Relaxed structures: Im-3m Li(110) on Pnnm Ti2Se(100)

6 cells of Li(110) on 1 of Ti2Se(100), with [001] along [001]; the film is strained by −1.2% and −1.7% in the plane and +0.8% along its normal. The learned potential PET-MAD placed the film on the substrate, for up to three pairs of terminations. DFT then relaxed up to 6 Å on each side of the interface, with the rest of the substrate held and the rest of the film rigid, and the same atoms of each slab alone.

The interface (30 Li, 12 Se and 24 Ti atoms), relaxed in r2SCAN+rVV10:
66
Lattice="3.4311 0 0 0 14.4875 0 0 0 35.84" pbc="T T F"
Se 1.715 8.29 6.736
Se 3.43 1.246 7.069
Se 1.712 4.906 7.399
Ti 3.431 9.911 7.691
Ti 3.43 6.783 8.077
Ti 0.001 13.407 8.438
Ti 3.428 3.456 8.672
Se 1.716 11.486 8.707
Ti 1.715 1.07 8.827
Ti 1.715 8.741 9.378
Ti 1.712 5.599 10.004
Se 1.713 2.976 10.505
Ti 3.43 10.989 10.69
Ti 1.715 13.319 10.651
Ti 3.43 1.047 11.067
Ti 3.428 7.522 11.355
Ti 3.429 4.273 11.901
Se 1.714 9.428 11.85
Se 0.001 13.202 12.52
Se 1.714 6.007 12.651
Se 3.431 2.184 13.318
Ti 1.717 11.488 13.327
Ti 1.717 0.284 13.752
Ti 1.717 8.313 14.245
Ti 1.713 3.757 14.482
Ti 3.43 6.111 14.548
Se 0.002 10.23 14.788
Ti 0.003 12.9 15.142
Ti 0.002 1.55 15.766
Se 3.427 4.176 16.42
Ti 0.002 8.299 16.563
Ti 1.72 10.867 16.603
Ti 1.715 6.11 16.721
Ti 1.721 14.244 16.889
Ti 1.707 2.607 17.555
Se 0.007 12.482 17.817
Li 0.016 5.115 19.076
Li 1.731 7.757 19.12
Li 0.013 10.179 19.122
Li 0.013 0.738 19.201
Li 1.726 12.662 19.687
Li 1.782 2.957 20.253
Li 1.744 5.468 21.801
Li 0.028 7.889 21.841
Li 1.741 10.243 21.781
Li 1.739 0.514 21.865
Li 0.024 12.578 22.129
Li 0.05 3.032 22.341
Li 0.036 0.593 24.459
Li 1.752 3.007 24.459
Li 0.036 5.422 24.459
Li 1.752 7.836 24.459
Li 0.036 10.251 24.459
Li 1.752 12.666 24.459
Li 1.752 0.58 26.888
Li 0.036 2.995 26.888
Li 1.752 5.409 26.888
Li 0.036 7.824 26.888
Li 1.752 10.238 26.888
Li 0.036 12.653 26.888
Li 0.034 0.594 29.262
Li 1.75 3.009 29.262
Li 0.034 5.423 29.262
Li 1.75 7.838 29.262
Li 0.034 10.253 29.262
Li 1.75 12.667 29.262

The slab of Pnnm Ti2Se(100) alone (12 Se and 24 Ti atoms), relaxed in r2SCAN+rVV10:
36
Lattice="3.4311 0 0 0 14.4875 0 0 0 24" pbc="T T F"
Se 1.715 8.29 6.503
Se 3.43 1.246 6.836
Se 1.712 4.906 7.167
Ti 3.431 9.911 7.458
Ti 3.43 6.783 7.844
Ti 0.001 13.407 8.205
Ti 3.428 3.456 8.44
Se 1.716 11.486 8.475
Ti 1.715 1.07 8.595
Ti 1.715 8.741 9.145
Ti 1.712 5.599 9.771
Se 1.713 2.976 10.272
Ti 1.715 13.319 10.418
Ti 3.43 10.989 10.457
Ti 3.43 1.047 10.834
Ti 3.428 7.522 11.122
Se 1.714 9.428 11.617
Ti 3.429 4.273 11.668
Se 3.43 13.226 12.299
Se 1.714 6.009 12.427
Ti 1.714 11.5 13.049
Se 3.429 2.188 13.106
Ti 1.714 0.293 13.562
Ti 1.714 8.32 14.007
Ti 1.714 3.742 14.289
Ti 3.429 6.103 14.338
Se 3.43 10.25 14.494
Ti 3.43 12.907 14.925
Ti 3.43 1.55 15.573
Se 3.429 4.218 16.239
Ti 3.429 8.377 16.286
Ti 1.714 10.899 16.298
Ti 1.713 6.225 16.479
Ti 1.714 14.174 16.728
Ti 1.714 2.59 17.268
Se 3.43 12.379 17.582

The strained slab of Im-3m Li(110) alone (30 Li atoms), relaxed in r2SCAN+rVV10:
30
Lattice="3.4311 0 0 0 14.4875 0 0 0 23.04" pbc="T T F"
Li 0.045 0.602 6.72
Li 1.76 3.017 6.72
Li 0.045 5.431 6.72
Li 1.76 7.846 6.72
Li 0.045 10.261 6.72
Li 1.76 12.675 6.72
Li 1.763 0.591 9.093
Li 0.047 3.005 9.093
Li 1.763 5.42 9.093
Li 0.047 7.835 9.093
Li 1.763 10.249 9.093
Li 0.047 12.664 9.093
Li 0.047 0.599 11.517
Li 1.763 3.014 11.517
Li 0.047 5.428 11.517
Li 1.763 7.843 11.517
Li 0.047 10.258 11.517
Li 1.763 12.672 11.517
Li 1.763 0.587 13.946
Li 0.048 3.001 13.946
Li 1.763 5.416 13.946
Li 0.048 7.83 13.946
Li 1.763 10.245 13.946
Li 0.048 12.659 13.946
Li 0.045 0.601 16.32
Li 1.761 3.015 16.32
Li 0.045 5.43 16.32
Li 1.761 7.844 16.32
Li 0.045 10.259 16.32
Li 1.761 12.674 16.32

The interface (30 Li, 12 Se and 24 Ti atoms), relaxed in r2SCAN+rVV10:
66
Lattice="3.4311 0 0 0 14.4875 0 0 0 35.84" pbc="T T F"
Se 1.715 8.318 6.649
Se 1.713 4.932 7.31
Ti 3.43 9.937 7.622
Ti 3.43 6.818 7.982
Ti 3.429 13.472 8.445
Ti 1.715 1.139 8.621
Se 1.715 11.508 8.643
Ti 3.429 3.616 8.691
Ti 1.715 8.758 9.294
Ti 1.713 5.609 9.915
Se 1.713 2.973 10.43
Ti 3.43 10.994 10.606
Ti 1.715 13.351 10.568
Ti 0.001 1.061 10.89
Ti 3.428 7.533 11.272
Ti 3.43 4.272 11.836
Se 1.714 9.433 11.763
Se 0 13.243 12.43
Se 1.716 6 12.546
Se 3.431 2.152 13.214
Ti 1.715 11.506 13.214
Ti 1.715 0.288 13.738
Ti 1.715 8.317 14.124
Ti 1.715 3.748 14.324
Ti 3.431 6.143 14.419
Se 3.43 10.234 14.65
Ti 3.43 12.882 15.114
Ti 3.43 1.581 15.699
Se 3.43 4.264 16.185
Ti 3.43 8.281 16.401
Ti 1.715 10.774 16.474
Ti 1.715 6.132 16.617
Ti 1.715 14.148 16.985
Ti 1.715 2.899 17.392
Se 3.43 12.268 17.789
Se 3.431 1.235 18.332
Li 3.431 9.763 18.899
Li 3.43 5.023 19.059
Li 1.715 7.524 19.123
Li 1.715 11.784 19.617
Li 3.43 13.882 19.901
Li 1.715 1.878 20.097
Li 1.714 4.516 21.717
Li 1.713 9.425 21.711
Li 3.429 7.005 21.897
Li 3.429 11.749 22.117
Li 1.714 14.12 22.234
Li 3.43 2.085 22.375
Li 1.714 2.12 24.551
Li 3.429 4.534 24.551
Li 1.714 6.949 24.551
Li 3.429 9.363 24.551
Li 1.714 11.778 24.551
Li 3.429 14.192 24.551
Li 3.43 2.107 26.98
Li 1.714 4.521 26.98
Li 3.43 6.936 26.98
Li 1.714 9.351 26.98
Li 3.43 11.765 26.98
Li 1.714 14.18 26.98
Li 1.712 2.121 29.355
Li 3.427 4.536 29.355
Li 1.712 6.95 29.355
Li 3.427 9.365 29.355
Li 1.712 11.779 29.355
Li 3.427 14.194 29.355

The slab of Pnnm Ti2Se(100) alone (12 Se and 24 Ti atoms), relaxed in r2SCAN+rVV10:
36
Lattice="3.4311 0 0 0 14.4875 0 0 0 25.6" pbc="T T F"
Se 1.715 8.318 6.952
Se 1.713 4.932 7.614
Ti 3.43 9.937 7.925
Ti 3.43 6.818 8.286
Ti 3.429 13.472 8.749
Ti 1.715 1.139 8.925
Se 1.715 11.508 8.946
Ti 3.429 3.616 8.994
Ti 1.715 8.758 9.598
Ti 1.713 5.609 10.218
Se 1.713 2.973 10.733
Ti 3.43 10.994 10.91
Ti 1.715 13.351 10.872
Ti 0.001 1.061 11.194
Ti 3.428 7.533 11.576
Ti 3.43 4.272 12.139
Se 1.714 9.433 12.067
Se 0 13.243 12.733
Se 1.716 6 12.85
Se 3.431 2.161 13.544
Ti 1.715 11.514 13.483
Ti 1.715 0.286 14.04
Ti 1.715 8.315 14.422
Ti 1.715 3.733 14.686
Ti 0 6.116 14.75
Se 3.431 10.239 14.897
Ti 3.431 12.889 15.383
Ti 3.431 1.55 16.038
Se 0 4.264 16.603
Ti 3.43 8.368 16.691
Ti 1.715 10.84 16.694
Ti 1.715 6.24 16.906
Ti 1.715 14.105 17.316
Ti 1.715 2.748 17.726
Se 3.431 12.23 18.016
Se 0 1.121 18.699

The interface (30 Li, 12 Se and 24 Ti atoms), relaxed in r2SCAN+rVV10:
66
Lattice="3.4311 0 0 0 14.4875 0 0 0 35.84" pbc="T T F"
Se 3.429 2.146 6.825
Ti 1.714 11.96 7.096
Ti 1.713 0.341 7.65
Ti 1.712 8.312 7.92
Ti 1.714 3.584 8.111
Ti 3.428 6.144 8.111
Se 3.429 10.303 8.093
Ti 3.429 12.963 8.812
Ti 0 1.626 9.439
Se 3.43 4.266 9.876
Ti 3.43 8.395 10.034
Ti 1.715 10.745 10.073
Ti 1.716 6.179 10.372
Ti 1.714 14.195 10.797
Ti 1.716 2.979 11.314
Se 3.43 12.292 11.268
Se 1.716 8.482 11.927
Se 0 1.244 12.035
Se 1.716 5.088 12.725
Ti 0 10.215 12.689
Ti 0 6.947 13.25
Ti 3.43 13.447 13.557
Ti 0 3.486 13.847
Ti 1.715 1.146 13.926
Se 1.715 11.501 14.069
Ti 1.715 8.844 14.583
Ti 1.715 5.68 15.245
Se 1.715 2.99 15.736
Ti 3.431 10.963 15.845
Ti 1.715 13.371 15.812
Ti 0 1.065 16.243
Ti 3.431 7.662 16.493
Ti 3.431 4.382 17.009
Se 1.715 9.576 17.225
Se 3.431 12.938 17.592
Se 1.715 6.146 17.884
Li 1.715 14.111 18.919
Li 3.429 10.79 18.984
Li 3.43 1.974 19.338
Li 1.714 8.377 19.379
Li 1.714 4.119 19.523
Li 3.43 6.221 19.691
Li 3.43 13.654 21.622
Li 1.714 1.558 21.81
Li 3.429 8.805 21.795
Li 1.714 11.174 21.759
Li 3.429 4.011 21.912
Li 1.714 6.442 22.032
Li 3.429 1.612 24.323
Li 1.714 4.027 24.323
Li 3.429 6.441 24.323
Li 1.714 8.856 24.323
Li 3.429 11.27 24.323
Li 1.714 13.685 24.323
Li 1.714 1.599 26.752
Li 3.43 4.014 26.752
Li 1.714 6.428 26.752
Li 3.43 8.843 26.752
Li 1.714 11.258 26.752
Li 3.43 13.672 26.752
Li 3.428 1.613 29.126
Li 1.712 4.028 29.126
Li 3.428 6.443 29.126
Li 1.712 8.857 29.126
Li 3.428 11.272 29.126
Li 1.712 13.686 29.126

The slab of Pnnm Ti2Se(100) alone (12 Se and 24 Ti atoms), relaxed in r2SCAN+rVV10:
36
Lattice="3.4311 0 0 0 14.4875 0 0 0 25.6" pbc="T T F"
Se 3.429 2.146 7.294
Ti 1.714 11.96 7.566
Ti 1.713 0.341 8.119
Ti 1.712 8.312 8.389
Ti 1.714 3.584 8.58
Ti 3.428 6.144 8.58
Se 3.429 10.303 8.562
Ti 3.429 12.963 9.281
Ti 0 1.626 9.908
Se 3.43 4.266 10.345
Ti 3.43 8.395 10.503
Ti 1.715 10.745 10.543
Ti 1.716 6.179 10.842
Ti 1.714 14.195 11.266
Se 3.43 12.292 11.737
Ti 1.716 2.979 11.783
Se 1.716 8.482 12.396
Se 0 1.244 12.504
Se 1.716 5.08 13.194
Ti 0 10.213 13.171
Ti 0 6.946 13.691
Ti 0 13.425 14.038
Ti 0 3.5 14.337
Ti 1.715 1.146 14.388
Se 1.715 11.48 14.591
Ti 1.715 8.829 15.054
Ti 1.715 5.685 15.695
Se 1.715 2.972 16.26
Ti 1.715 13.361 16.312
Ti 0 10.974 16.438
Ti 0 1.027 16.619
Ti 0 7.641 16.969
Ti 0 4.491 17.393
Se 1.715 9.501 17.678
Se 0 13.203 18.075
Se 1.715 6.125 18.352
